Relaxed point defects in InS (Pnnm)

Each is one defect in a periodic cell, named by the atoms that it adds and removes. Nearby atoms may have rearranged, and its site needn't be the most stable one. Unless it was free, the lattice is the bulk crystal's, which may come from another functional.

One In vacancy (In23S24, charge +1), loosely relaxed in r2SCAN+rVV10:
47
Lattice="8.9244 0 -3.9582 0 -10.7192 0 0 0 -11.8746" pbc="T T T"
S 7.064 -1.603 -14.037
S 6.621 -9.101 -13.922
In 6.205 -4.014 -13.872
In 7.112 -6.651 -13.757
In 5.004 -9.408 -11.91
S 8.832 -6.967 -11.868
S 4.461 -6.937 -11.901
S 0.073 -4.454 -11.885
S 4.581 -3.677 -11.938
In 3.888 -1.255 -11.86
In 8.471 -1.231 -11.86
S 2.132 -1.693 -10.025
S 2.274 -9.139 -9.887
S 6.557 -9.103 -9.896
In 2.842 -6.767 -9.897
In 7.215 -6.667 -9.887
In 6.199 -4.054 -9.925
S 6.78 -1.592 -9.934
In 1.795 -4.204 -9.766
In 0.649 -9.379 -7.993
In 4.872 -9.38 -7.965
S 4.516 -3.67 -7.958
In 8.393 -1.223 -7.97
S 8.778 -6.967 -7.856
S 4.465 -6.891 -7.862
S 0.054 -3.73 -7.941
In 3.837 -1.256 -7.936
In 6.994 -6.695 -6.014
S 6.501 -9.131 -5.872
S 2.174 -9.048 -5.919
In 2.776 -6.607 -5.929
In 1.623 -4.078 -5.936
In 6.119 -4.019 -5.923
S 2.259 -1.621 -5.927
S 6.925 -1.608 -5.821
S 4.441 -6.848 -3.969
S 8.823 -6.498 -3.962
S 0.011 -3.719 -3.974
In 8.736 -1.557 -4.047
In 3.874 -1.262 -3.965
In 0.596 -9.38 -3.878
In 4.79 -9.337 -3.851
S 4.459 -3.69 -3.899
In 1.739 -4.195 -2.133
S 2.29 -9.133 -2.041
In 2.798 -6.736 -1.986
S 1.989 -1.671 -1.741

One In vacancy (In23S24, charge -1), loosely relaxed in r2SCAN+rVV10:
47
Lattice="8.9244 0 -3.9582 0 -10.7192 0 0 0 -11.8746" pbc="T T T"
S 6.641 -9.051 -13.919
In 6.194 -3.971 -13.852
S 6.832 -1.59 -13.907
In 7.153 -6.593 -13.766
In 4.964 -9.426 -11.928
S 4.42 -6.963 -11.903
S 8.867 -6.991 -11.875
S 0.037 -4.337 -11.88
S 4.53 -3.764 -11.888
In 3.937 -1.305 -11.881
In 8.361 -1.265 -11.942
S 2.278 -9.119 -9.857
S 6.563 -9.097 -9.922
In 2.791 -6.718 -9.891
In 7.241 -6.67 -9.914
In 6.173 -4.084 -9.918
S 2.31 -1.64 -9.912
S 6.778 -1.633 -9.917
In 1.828 -4.093 -9.808
In 0.638 -9.444 -7.977
In 4.857 -9.394 -8.008
S 4.514 -3.786 -7.951
S 8.823 -6.983 -7.91
S 4.459 -6.915 -7.863
S 0.097 -3.73 -7.932
In 4.023 -1.326 -7.864
In 8.32 -1.254 -7.882
In 7.096 -6.637 -6.024
S 2.163 -9.063 -5.922
S 6.588 -9.083 -5.919
In 2.772 -6.614 -5.922
In 1.675 -4.046 -5.927
In 6.185 -3.989 -5.93
S 2.347 -1.616 -5.924
S 6.745 -1.587 -5.933
In 4.928 -9.392 -3.959
S 4.409 -6.925 -3.954
S 0.055 -3.722 -3.966
In 8.718 -0.138 -3.981
In 0.592 -9.433 -3.882
S 8.904 -6.397 -3.95
S 4.522 -3.74 -3.943
In 3.943 -1.288 -3.917
In 1.778 -4.125 -2.079
In 2.734 -6.744 -1.989
S 2.124 -9.118 -1.935
S 2.263 -1.663 -1.933

One In vacancy (In23S24, charge -3), relaxed in r2SCAN+rVV10:
47
Lattice="8.9244 0 -3.9582 0 -10.7192 0 0 0 -11.8746" pbc="T T T"
In 7.321 -6.664 -13.972
In 6.205 -4.083 -13.857
S 6.5 -9.074 -13.845
S 6.702 -1.631 -13.818
In 4.851 -9.393 -11.904
S 8.842 -7.025 -11.876
S 4.334 -6.937 -11.853
S 4.516 -3.785 -11.875
S 0.036 -3.602 -11.887
In 3.951 -1.314 -11.889
In 8.317 -1.279 -11.923
In 1.631 -4.078 -9.975
S 6.502 -9.121 -9.917
In 2.647 -6.69 -9.904
In 7.206 -6.715 -9.898
In 6.141 -4.122 -9.906
S 2.395 -1.668 -9.85
S 6.767 -1.658 -9.888
S 2.293 -9.145 -9.828
In 0.614 -9.474 -8.015
In 4.777 -9.371 -7.99
S 8.838 -7.02 -7.907
S 4.372 -6.892 -7.92
S 4.558 -3.814 -7.917
S 0.053 -3.734 -7.92
In 4.082 -1.355 -7.863
In 8.313 -1.258 -7.86
S 2.133 -9.08 -5.953
S 6.438 -9.091 -5.98
S 6.693 -1.623 -5.966
In 2.782 -6.625 -5.941
In 1.687 -4.052 -5.935
In 6.271 -4.099 -5.937
S 2.371 -1.636 -5.929
In 7.288 -6.721 -5.82
S 8.897 -7.137 -3.953
S 4.405 -6.897 -3.973
S 4.576 -3.783 -3.989
S 0.047 -3.723 -3.97
In 4.051 -1.336 -3.968
In 8.705 -0.71 -3.955
In 0.616 -9.455 -3.877
In 4.854 -9.385 -3.911
S 2.316 -9.132 -2.082
In 2.697 -6.684 -1.98
S 2.382 -1.677 -2.009
In 1.613 -4.099 -1.911

One In vacancy (In23S24, charge -2, atomic moments summing to 0.6 μB), relaxed in r2SCAN+rVV10:
47
Lattice="8.9244 0 -3.9582 0 -10.7192 0 0 0 -11.8746" pbc="T T T"
S 8.921 -7.075 -15.823
In 7.328 -6.671 -13.961
S 6.536 -9.082 -13.862
In 6.186 -4.101 -13.858
S 6.787 -1.629 -13.858
In 4.894 -9.372 -11.914
S 8.842 -6.993 -11.865
S 4.355 -6.919 -11.861
S 0.069 -3.783 -11.892
S 4.523 -3.725 -11.896
In 3.903 -1.263 -11.879
In 8.374 -1.25 -11.888
S 6.509 -9.103 -9.911
In 2.693 -6.71 -9.897
In 7.207 -6.69 -9.889
In 1.698 -4.1 -9.908
In 6.15 -4.092 -9.915
S 2.307 -1.649 -9.892
S 6.767 -1.628 -9.898
S 2.296 -9.145 -9.828
In 0.627 -9.427 -8
In 4.8 -9.346 -7.979
S 8.834 -6.992 -7.898
S 4.398 -6.864 -7.905
S 0.05 -3.721 -7.928
S 4.547 -3.748 -7.926
In 3.994 -1.302 -7.903
In 8.351 -1.236 -7.904
S 6.454 -9.094 -5.96
S 2.15 -9.065 -5.942
In 2.791 -6.612 -5.932
In 1.664 -4.059 -5.936
In 6.226 -4.118 -5.944
S 2.335 -1.63 -5.933
S 6.757 -1.629 -5.937
In 7.289 -6.726 -5.816
S 4.42 -6.879 -3.968
S 0.039 -3.713 -3.969
S 4.551 -3.741 -3.977
In 3.979 -1.3 -3.962
In 8.522 -1.269 -3.972
In 0.616 -9.421 -3.876
In 4.851 -9.366 -3.905
S 2.294 -9.139 -2.059
In 2.714 -6.706 -1.982
In 1.688 -4.109 -1.986
S 2.303 -1.652 -1.977

One S vacancy (In24S23, charge +2), relaxed in r2SCAN+rVV10:
47
Lattice="8.9244 0 -3.9582 0 -10.7192 0 0 0 -11.8746" pbc="T T T"
S 6.611 -9.102 -13.916
In 7.275 -6.654 -13.853
In 6.11 -4.13 -13.868
S 6.833 -1.706 -13.89
In 5.057 -9.476 -11.89
In 0.645 -9.217 -11.876
S 4.433 -7.02 -11.885
S 8.873 -6.982 -11.875
S 4.549 -3.763 -11.895
In 3.946 -1.31 -11.875
In 8.445 -1.33 -11.887
S 2.254 -1.661 -9.962
S 2.161 -9.145 -9.884
S 6.646 -9.112 -9.901
In 2.851 -6.744 -9.908
In 7.248 -6.659 -9.888
In 6.205 -4.078 -9.929
S 6.82 -1.648 -9.905
In 2.137 -4.106 -9.509
S 0.097 -3.789 -7.982
S 4.47 -3.703 -7.987
In 0.483 -9.438 -7.909
In 5.036 -9.438 -7.926
S 4.424 -6.998 -7.883
S 8.851 -6.988 -7.879
In 8.408 -1.341 -7.907
In 3.834 -1.228 -7.929
In 2.734 -6.679 -5.953
S 2.109 -9.118 -5.94
S 6.598 -9.136 -5.898
In 7.239 -6.682 -5.927
In 5.996 -4.182 -5.941
In 1.619 -4.118 -5.938
S 6.762 -1.76 -5.919
S 2.251 -1.651 -5.943
In 0.469 -9.446 -3.981
In 4.897 -9.377 -3.961
S 4.386 -6.939 -3.969
S 8.923 -6.773 -3.962
In 8.002 -0.75 -4
S 0.087 -3.792 -3.922
S 4.39 -3.71 -3.92
In 3.792 -1.222 -3.936
In 2.1 -4.077 -2.341
S 2.149 -9.129 -2.013
In 2.795 -6.718 -1.958
S 2.211 -1.63 -1.887

One S vacancy (In24S23, charge -2), relaxed in r2SCAN+rVV10:
47
Lattice="8.9244 0 -3.9582 0 -10.7192 0 0 0 -11.8746" pbc="T T T"
S 6.578 -9.073 -13.865
In 7.194 -6.615 -13.877
In 6.082 -4.044 -13.803
S 6.602 -1.587 -13.765
In 0.387 -9.451 -11.879
In 4.955 -9.378 -11.869
S 8.834 -6.99 -11.896
In 3.967 -1.259 -11.878
In 8.361 -1.306 -11.927
S 4.433 -6.938 -11.84
S 4.545 -3.743 -11.799
In 1.521 -3.994 -10.454
S 6.615 -9.12 -9.895
S 2.198 -9.041 -9.903
In 7.238 -6.68 -9.907
In 2.704 -6.552 -9.886
In 6.228 -4.078 -9.873
S 2.385 -1.615 -9.884
S 6.86 -1.64 -9.851
S 0.108 -3.733 -8.085
In 0.573 -9.452 -7.991
In 4.956 -9.409 -7.949
S 4.398 -6.956 -7.908
S 8.858 -6.982 -7.912
S 4.544 -3.77 -7.943
In 3.991 -1.322 -7.913
In 8.429 -1.318 -7.82
S 2.123 -9.09 -5.957
S 6.632 -9.11 -6.003
In 2.774 -6.641 -5.953
In 1.637 -4.076 -5.97
In 6.128 -4.067 -5.977
S 2.324 -1.64 -5.951
In 7.202 -6.639 -5.935
S 6.778 -1.65 -5.905
S 4.488 -7.004 -4.053
In 5.024 -9.475 -4.002
S 8.815 -6.809 -3.966
S 4.503 -3.78 -3.983
In 0.564 -9.438 -3.909
S 0.152 -3.762 -3.853
In 3.921 -1.33 -3.936
In 8.588 -1.607 -3.821
In 2.838 -6.639 -2.059
S 2.197 -9.082 -1.993
S 2.341 -1.64 -1.938
In 1.641 -4.128 -1.573

One S vacancy (In24S23, charge -4), loosely relaxed in r2SCAN+rVV10:
47
Lattice="8.9244 0 -3.9582 0 -10.7192 0 0 0 -11.8746" pbc="T T T"
S 6.551 -9.123 -13.864
In 7.148 -6.662 -13.873
S 6.739 -1.636 -13.886
In 6.103 -4.072 -13.787
In 8.39 -1.288 -11.994
In 4.892 -9.423 -11.901
S 8.823 -7.021 -11.918
In 3.866 -1.315 -11.905
In 0.455 -9.416 -11.85
S 4.468 -6.96 -11.845
S 4.611 -3.745 -11.783
In 1.657 -4.048 -10.348
In 7.154 -6.712 -9.975
S 6.767 -1.539 -10.001
S 6.564 -9.144 -9.92
S 2.323 -9.063 -9.846
In 2.867 -6.549 -9.761
In 6.387 -4.035 -9.823
S 2.482 -1.665 -9.79
S 8.878 -3.697 -8.187
S 0.102 -3.731 -8.091
In 0.638 -9.452 -7.993
S 8.805 -6.979 -7.951
In 8.381 -1.241 -7.997
In 4.899 -9.424 -7.936
S 4.751 -3.846 -7.864
S 4.609 -6.93 -7.774
In 4.202 -1.412 -7.845
In 1.651 -4.048 -6.062
S 6.695 -1.503 -6.091
S 2.184 -9.037 -5.97
In 7.01 -6.739 -6.006
S 2.42 -1.641 -5.966
S 6.63 -9.22 -5.947
In 2.868 -6.572 -5.895
In 6.523 -3.997 -5.859
In 4.948 -9.482 -3.976
S 8.747 -6.851 -3.961
S 4.663 -3.776 -4.023
In 8.617 -1.53 -4.034
In 0.6 -9.39 -3.911
S 4.442 -6.995 -3.94
In 3.888 -1.381 -3.843
S 2.181 -8.993 -1.985
In 2.644 -6.381 -1.941
S 2.273 -1.789 -1.945
In 0.645 -4.202 -1.204

One S vacancy (In24S23, charge -1, atomic moments summing to 0.6 μB), relaxed in r2SCAN+rVV10:
47
Lattice="8.9244 0 -3.9582 0 -10.7192 0 0 0 -11.8746" pbc="T T T"
S 6.614 -9.084 -13.88
In 7.214 -6.626 -13.862
S 6.726 -1.629 -13.851
In 6.098 -4.065 -13.828
In 0.426 -9.436 -11.869
In 4.997 -9.39 -11.882
S 4.416 -6.953 -11.862
S 8.849 -6.981 -11.885
In 3.963 -1.253 -11.865
In 8.383 -1.311 -11.913
S 4.546 -3.728 -11.845
In 1.493 -3.977 -10.398
S 6.622 -9.102 -9.897
S 2.151 -9.033 -9.925
In 7.251 -6.66 -9.899
In 2.71 -6.547 -9.903
In 6.206 -4.074 -9.885
S 2.377 -1.601 -9.886
S 6.844 -1.637 -9.865
S 0.109 -3.742 -8.067
In 0.554 -9.447 -7.972
In 4.991 -9.419 -7.929
S 4.38 -6.975 -7.915
S 8.863 -6.983 -7.903
S 4.546 -3.754 -7.934
In 3.968 -1.307 -7.908
In 8.423 -1.326 -7.843
S 2.12 -9.102 -5.951
S 6.632 -9.107 -5.957
In 2.759 -6.654 -5.951
In 1.658 -4.081 -5.976
In 6.1 -4.094 -5.956
In 7.216 -6.646 -5.938
S 6.839 -1.694 -5.859
S 2.318 -1.639 -5.944
In 5.003 -9.459 -3.983
S 4.419 -6.998 -3.996
S 8.83 -6.87 -3.961
S 4.479 -3.779 -3.967
In 0.542 -9.445 -3.932
S 0.138 -3.767 -3.876
In 8.614 -1.525 -3.874
In 3.924 -1.323 -3.944
S 2.149 -9.089 -1.972
In 2.785 -6.645 -2.007
S 2.332 -1.618 -1.937
In 1.634 -4.078 -1.655

One S vacancy (In24S23, charge -3, atomic moments summing to 0.7 μB), relaxed in r2SCAN+rVV10:
47
Lattice="8.9244 0 -3.9582 0 -10.7192 0 0 0 -11.8746" pbc="T T T"
S 6.593 -9.123 -13.862
In 7.167 -6.654 -13.869
S 6.762 -1.64 -13.887
In 6.101 -4.069 -13.788
In 0.486 -9.443 -11.864
In 4.923 -9.429 -11.906
S 8.83 -6.988 -11.904
In 3.881 -1.309 -11.907
In 8.365 -1.265 -11.945
S 4.475 -6.969 -11.849
S 4.591 -3.742 -11.797
In 1.484 -3.953 -10.35
In 7.165 -6.682 -9.957
S 6.591 -9.125 -9.924
S 2.244 -9.017 -9.89
S 6.76 -1.531 -9.945
In 2.807 -6.503 -9.844
In 6.346 -4.021 -9.846
S 2.476 -1.61 -9.797
S 8.899 -3.704 -8.198
S 0.066 -3.71 -8.052
In 0.612 -9.427 -7.985
In 8.417 -1.255 -7.951
In 5.003 -9.432 -7.92
S 8.794 -6.958 -7.916
S 4.718 -3.781 -7.865
In 4.118 -1.354 -7.872
S 4.544 -6.964 -7.834
In 1.68 -4.055 -6.071
S 2.16 -9.044 -5.954
In 7.039 -6.733 -5.965
S 2.398 -1.631 -5.961
S 6.657 -9.217 -5.939
In 2.857 -6.597 -5.917
In 6.379 -4.035 -5.868
S 6.893 -1.589 -5.91
In 4.98 -9.505 -3.962
S 4.457 -7.015 -3.962
S 8.764 -6.91 -3.963
S 4.6 -3.789 -3.991
In 0.577 -9.382 -3.914
In 8.744 -1.561 -3.909
In 3.865 -1.376 -3.844
S 2.185 -9.022 -1.988
In 2.715 -6.453 -1.966
S 2.245 -1.784 -1.929
In 0.722 -4.294 -1.529

One interstitial In atom (In25S24, charge +1), relaxed in r2SCAN+rVV10:
49
Lattice="8.9244 0 -3.9582 0 -10.7192 0 0 0 -11.8746" pbc="T T T"
S 6.766 -9.038 -13.999
In 7.28 -6.555 -13.87
In 6.126 -4.056 -13.862
S 6.89 -1.609 -13.782
In 0.104 -9.174 -11.887
In 5.226 -9.129 -11.924
S 8.845 -6.974 -11.855
S 4.402 -6.795 -11.871
S 0.003 -3.677 -11.871
S 4.523 -3.639 -11.892
In 8.746 -1.369 -11.881
S 8.846 -3.882 -11.79
In 5.13 -1.223 -11.836
In 2.395 -0.483 -11.825
S 2.035 -9.056 -9.986
In 2.784 -6.653 -9.869
In 7.239 -6.611 -9.857
In 6.193 -4.058 -9.886
S 6.854 -1.604 -9.936
S 6.71 -9.069 -9.838
In 1.545 -4.173 -9.826
S 2.099 -1.771 -9.513
S 8.793 -3.819 -8.02
In 5.002 -9.456 -7.934
In 0.513 -9.4 -7.886
S 4.415 -6.998 -7.916
S 8.858 -6.939 -7.889
S 4.551 -3.755 -7.92
In 3.945 -1.325 -7.851
In 8.618 -1.309 -7.799
In 7.133 -6.59 -5.99
S 6.791 -1.552 -5.963
S 2.173 -9.085 -5.931
S 6.602 -9.058 -5.93
In 2.8 -6.644 -5.926
In 1.636 -4.124 -5.926
In 6.171 -4.005 -5.95
S 2.272 -1.66 -5.935
In 0.497 -9.374 -4.003
In 4.955 -9.418 -3.975
S 8.831 -6.707 -4.02
S 4.551 -3.719 -3.971
In 3.889 -1.292 -3.99
In 8.357 -1.227 -4.013
S 4.41 -6.962 -3.922
S 2.045 -1.734 -2.323
In 1.514 -4.16 -2.058
In 2.746 -6.646 -1.989
S 2.052 -9.062 -1.913

One interstitial In atom (In25S24, charge +3), relaxed in r2SCAN+rVV10:
49
Lattice="8.9244 0 -3.9582 0 -10.7192 0 0 0 -11.8746" pbc="T T T"
S 6.672 -9.063 -13.93
In 6.082 -4.109 -13.879
In 7.265 -6.575 -13.837
S 6.854 -1.662 -13.754
S 8.921 -6.979 -11.894
S 4.43 -6.856 -11.866
S 4.507 -3.726 -11.85
In 8.777 -1.385 -11.913
In 2.697 -0.114 -11.881
In 5.31 -9.131 -11.841
In 5.251 -1.381 -11.792
S 1.954 -9.052 -10.081
In 1.639 -4.106 -9.966
In 2.775 -6.635 -9.907
In 7.392 -6.593 -9.855
S 6.933 -1.67 -9.941
S 2.168 -1.618 -9.864
S 6.771 -9.08 -9.832
In 6.173 -4.121 -9.847
S 4.464 -3.734 -7.988
In 0.52 -9.423 -7.893
In 4.987 -9.43 -7.93
S 4.376 -6.995 -7.945
S 0.11 -3.846 -7.929
In 3.91 -1.285 -7.93
S 8.905 -6.951 -7.822
In 8.553 -1.321 -7.744
In 7.097 -6.576 -5.986
S 2.298 -1.623 -5.95
S 6.687 -1.584 -5.978
S 2.153 -9.105 -5.934
S 6.56 -9.059 -5.911
In 2.767 -6.66 -5.934
In 1.729 -4.091 -5.93
In 6.032 -4.023 -5.947
In 8.312 -1.298 -4.051
In 0.457 -9.405 -4.039
In 4.891 -9.401 -3.969
In 8.884 -9.251 -4.02
S 8.754 -6.801 -4.007
S 0.022 -3.779 -3.996
S 8.846 -3.733 -3.955
S 4.351 -6.961 -3.899
S 4.436 -3.707 -3.927
In 3.843 -1.264 -3.926
In 2.737 -6.641 -1.954
In 1.561 -4.124 -1.951
S 2.069 -1.613 -2.011
S 1.985 -9.08 -1.863

One interstitial In atom (In25S24, charge -1), relaxed in r2SCAN+rVV10:
49
Lattice="8.9244 0 -3.9582 0 -10.7192 0 0 0 -11.8746" pbc="T T T"
S 6.806 -8.957 -14.281
In 7.298 -6.541 -13.921
In 6.072 -4.039 -13.876
S 6.805 -1.631 -13.837
In 6.429 -10.218 -11.912
In 3.754 -9.387 -11.896
In 0.146 -9.289 -11.871
S 8.825 -6.975 -11.854
S 4.343 -6.923 -11.86
S 4.467 -3.861 -11.879
In 8.714 -1.473 -11.878
S 8.867 -3.963 -11.802
In 3.668 -1.489 -11.809
S 1.992 -9.046 -9.952
In 2.725 -6.59 -9.896
In 1.549 -4.093 -9.856
In 6.117 -4.041 -9.884
S 6.772 -1.619 -9.889
In 7.299 -6.558 -9.811
S 2.068 -1.625 -9.73
S 6.866 -8.999 -9.507
In 4.971 -9.399 -7.891
S 4.314 -6.96 -7.907
S 4.432 -3.754 -7.929
S 8.902 -3.748 -7.947
In 3.916 -1.288 -7.918
In 8.384 -1.295 -7.874
In 0.517 -9.421 -7.822
In 7.229 -6.562 -5.957
In 6.076 -4.024 -5.95
S 2.232 -1.6 -5.964
S 6.672 -1.57 -5.958
S 2.156 -9.106 -5.875
S 6.582 -9.023 -5.934
In 2.706 -6.639 -5.922
In 1.676 -4.064 -5.91
In 0.305 -9.36 -4.047
In 4.876 -9.334 -4.014
S 4.357 -6.868 -3.965
S 4.441 -3.689 -3.983
In 8.357 -1.264 -4.013
In 3.86 -1.231 -3.961
S 0.069 -6.849 -3.869
S 2.15 -1.581 -2.055
S 2.063 -9.025 -1.974
In 2.704 -6.572 -1.991
In 1.63 -4.034 -2.031
S 0.03 -6.763 -0.096
S 0.023 -3.698 -0.038

One interstitial In atom (In25S24, charge -3), loosely relaxed in r2SCAN+rVV10:
49
Lattice="8.9244 0 -3.9582 0 -10.7192 0 0 0 -11.8746" pbc="T T T"
S 8.707 -3.866 -15.62
S 6.638 -9.308 -13.839
S 6.593 -1.557 -13.781
In 7.138 -6.848 -13.624
In 6.72 -4.034 -13.544
In 0.522 -9.615 -11.908
S 8.92 -6.983 -11.76
S 8.839 -3.767 -11.791
In 3.927 -1.368 -11.755
In 8.342 -1.3 -11.79
In 5.168 -9.548 -11.724
S 4.661 -3.77 -11.734
S 5.123 -7.052 -11.569
In 2.845 -6.695 -10.278
S 2.059 -9.158 -9.923
S 2.139 -1.652 -9.892
In 7.198 -6.716 -9.82
S 6.734 -1.601 -9.782
S 6.878 -9.264 -9.731
In 1.697 -4.163 -9.718
In 6.218 -4.083 -9.693
S 4.304 -7.043 -8.068
In 4.96 -9.492 -8.015
In 0.484 -9.456 -7.905
S 4.342 -3.745 -7.891
In 3.763 -1.289 -7.935
In 8.427 -1.247 -7.868
S 8.878 -6.94 -7.765
S 6.594 -9.308 -6.078
In 2.572 -6.748 -6.14
In 6.862 -6.781 -6.013
In 6.123 -4.082 -6.009
S 2.092 -1.502 -5.965
S 2.117 -9.215 -5.929
S 6.73 -1.652 -5.935
In 1.918 -4.034 -5.814
S 4.536 -7.087 -4.444
S 4.326 -3.711 -4.188
In 5.016 -9.49 -4.004
S 8.413 -7.251 -4.002
S 0.045 -3.701 -3.992
In 3.767 -1.27 -3.961
In 0.522 -9.373 -3.877
In 8.253 -1.396 -3.872
In 4.274 -5.651 -2.252
S 2.21 -9.048 -1.925
In 1.458 -3.99 -1.886
S 2.278 -1.567 -1.874
In 1.865 -6.649 -1.027

One interstitial In atom (In25S24, charge +2, atomic moments summing to 0.7 μB), relaxed in r2SCAN+rVV10:
49
Lattice="8.9244 0 -3.9582 0 -10.7192 0 0 0 -11.8746" pbc="T T T"
S 6.712 -9.054 -13.962
In 7.254 -6.568 -13.851
In 6.099 -4.08 -13.867
S 6.876 -1.638 -13.767
In 0.048 -9.209 -11.889
In 5.269 -9.152 -11.87
S 8.873 -6.97 -11.875
S 4.425 -6.843 -11.868
S 4.517 -3.674 -11.867
In 8.775 -1.37 -11.904
In 2.534 -0.293 -11.888
In 5.215 -1.298 -11.807
S 2.003 -9.048 -10.016
In 2.786 -6.64 -9.884
In 7.308 -6.602 -9.861
In 1.587 -4.141 -9.904
In 6.183 -4.087 -9.856
S 6.905 -1.642 -9.934
S 6.745 -9.076 -9.829
S 2.147 -1.696 -9.709
S 8.867 -3.796 -7.991
In 0.519 -9.402 -7.884
In 4.999 -9.445 -7.928
S 4.404 -6.997 -7.924
S 8.873 -6.937 -7.86
S 0.025 -3.857 -7.884
S 4.508 -3.745 -7.946
In 3.927 -1.306 -7.893
In 8.581 -1.308 -7.777
In 7.111 -6.588 -5.989
S 6.738 -1.568 -5.968
S 2.162 -9.093 -5.932
S 6.585 -9.064 -5.915
In 2.785 -6.652 -5.931
In 1.683 -4.108 -5.927
In 6.101 -4.016 -5.939
S 2.282 -1.641 -5.945
In 0.466 -9.381 -4.024
In 4.925 -9.411 -3.969
S 8.781 -6.758 -4.006
S 8.879 -3.708 -3.96
In 3.862 -1.277 -3.962
In 8.334 -1.261 -4.033
S 4.389 -6.961 -3.916
S 4.49 -3.712 -3.949
S 2.047 -1.688 -2.176
In 2.755 -6.645 -1.976
In 1.523 -4.156 -2.005
S 2.005 -9.058 -1.906

One interstitial S atom (In24S25, charge +2), loosely relaxed in r2SCAN+rVV10:
49
Lattice="8.9244 0 -3.9582 0 -10.7192 0 0 0 -11.8746" pbc="T T T"
S 8.794 -7.006 -15.603
S 6.722 -9.127 -13.914
In 6.064 -4.053 -13.885
S 6.755 -1.624 -13.856
In 7.049 -6.643 -13.572
S 4.66 -7.082 -11.968
In 5.165 -9.591 -11.937
In 0.7 -9.515 -11.861
S 4.459 -3.83 -11.878
S 8.901 -3.755 -11.855
In 3.943 -1.373 -11.928
In 8.331 -1.267 -11.844
S 1.625 -5.954 -11.168
In 1.123 -3.733 -10.055
S 6.652 -9.086 -9.877
In 3.31 -7.233 -9.862
In 7.327 -6.626 -9.89
In 6.13 -4.092 -9.905
S 2.32 -1.633 -9.945
S 6.705 -1.621 -9.907
S 2.23 -9.398 -9.835
S 4.469 -3.792 -7.961
In 8.39 -1.248 -7.986
S 0.01 -6.968 -7.908
In 3.948 -1.327 -7.935
In 5.162 -9.526 -7.818
In 0.522 -9.437 -7.848
S 4.523 -7.01 -7.778
In 7.165 -6.533 -6.104
S 6.649 -1.489 -6.072
In 1.767 -4.028 -5.982
In 6.118 -3.958 -5.97
S 2.313 -1.576 -5.977
S 2.169 -9.095 -5.918
S 6.763 -9.014 -5.854
In 2.709 -6.644 -5.874
S 8.73 -3.566 -4.244
S 0.039 -3.697 -4.074
In 8.169 -1.133 -4.067
In 5.014 -9.372 -3.956
S 4.454 -6.92 -3.973
S 4.5 -3.686 -4.014
In 3.916 -1.218 -3.993
In 0.561 -9.403 -3.918
S 0.012 -6.93 -3.946
In 1.676 -3.986 -2.136
In 2.856 -6.53 -2.011
S 2.31 -1.55 -2.014
S 2.189 -8.982 -1.95

One interstitial S atom (In24S25, charge +4), loosely relaxed in r2SCAN+rVV10:
49
Lattice="8.9244 0 -3.9582 0 -10.7192 0 0 0 -11.8746" pbc="T T T"
S 6.77 -9.047 -13.961
In 6.021 -4.05 -13.87
S 6.643 -1.606 -13.745
In 7.173 -6.569 -13.62
In 5.38 -9.627 -11.862
In 0.581 -9.525 -11.863
S 4.839 -7.127 -11.855
S 1.679 -5.915 -11.867
S 4.383 -3.846 -11.854
In 4.064 -1.335 -11.86
In 8.385 -1.306 -11.824
In 3.191 -7.074 -9.951
In 1.33 -3.62 -10.014
S 2.35 -1.435 -9.951
S 2.182 -9.276 -9.926
In 7.47 -6.592 -9.879
In 6.091 -4.143 -9.907
S 6.743 -1.694 -9.901
S 6.843 -9.075 -9.824
S 0.109 -6.95 -7.951
S 4.388 -3.772 -8.011
In 0.543 -9.451 -7.889
In 5.125 -9.466 -7.912
S 4.456 -6.971 -7.852
S 0.07 -3.784 -7.917
In 3.96 -1.283 -7.908
In 8.329 -1.287 -7.931
In 7.111 -6.539 -6.171
In 5.936 -4.023 -5.959
S 2.305 -1.564 -5.959
S 6.584 -1.577 -6.02
S 2.16 -9.127 -5.924
S 6.694 -9.014 -5.92
In 2.644 -6.675 -5.917
In 1.834 -4.021 -5.943
In 0.471 -9.432 -4.005
In 5.033 -9.392 -3.999
S 8.802 -6.986 -3.967
S 0.066 -3.754 -3.993
S 8.597 -3.528 -3.979
In 3.914 -1.231 -3.993
In 7.995 -1.086 -3.959
S 0.089 -6.93 -3.868
S 4.413 -6.908 -3.947
S 4.383 -3.723 -3.942
S 2.136 -9.3 -1.964
In 3.177 -7.13 -1.853
In 1.33 -3.637 -1.894
S 2.372 -1.459 -1.911

One interstitial S atom (In24S25, charge -2), loosely relaxed in r2SCAN+rVV10:
49
Lattice="8.9244 0 -3.9582 0 -10.7192 0 0 0 -11.8746" pbc="T T T"
In 6.248 -4.05 -13.866
S 6.874 -1.623 -13.87
In 6.982 -6.738 -13.568
S 6.633 -9.301 -13.471
In 0.741 -9.188 -11.899
S 4.604 -6.958 -11.879
S 8.915 -6.918 -11.871
S 4.563 -3.724 -11.873
S 0.189 -3.633 -11.913
In 8.397 -1.241 -11.853
S 1.108 -6.663 -11.844
In 3.889 -1.305 -11.833
In 4.936 -9.47 -11.717
In 2.824 -6.557 -9.973
S 6.631 -9.049 -9.865
In 7.292 -6.612 -9.895
In 6.193 -4.03 -9.883
S 6.759 -1.563 -9.884
S 2.31 -9.088 -9.756
In 1.741 -4.01 -9.83
S 2.288 -1.561 -9.844
In 4.811 -9.407 -8.079
In 0.532 -9.394 -7.915
S 4.429 -6.912 -7.879
S 0.052 -3.686 -7.872
S 4.593 -3.721 -7.895
In 3.966 -1.302 -7.897
In 8.422 -1.227 -7.941
S 6.585 -9.254 -6.373
In 6.968 -6.719 -6.218
S 2.162 -9.054 -5.966
In 2.738 -6.599 -5.922
In 1.727 -4.001 -5.934
In 6.304 -4.027 -5.92
S 2.402 -1.571 -5.883
S 6.883 -1.586 -5.922
In 0.557 -9.382 -3.969
In 5.354 -9.282 -3.984
S 7.426 -7.743 -3.961
S 4.324 -6.916 -3.98
S 0.074 -3.674 -3.993
S 4.645 -3.637 -3.979
In 8.591 -1.155 -3.955
In 4.14 -1.136 -3.961
S 0.009 -6.908 -3.95
S 2.282 -9.128 -2.112
In 1.845 -3.997 -2.074
S 2.422 -1.543 -2.037
In 2.783 -6.619 -1.909
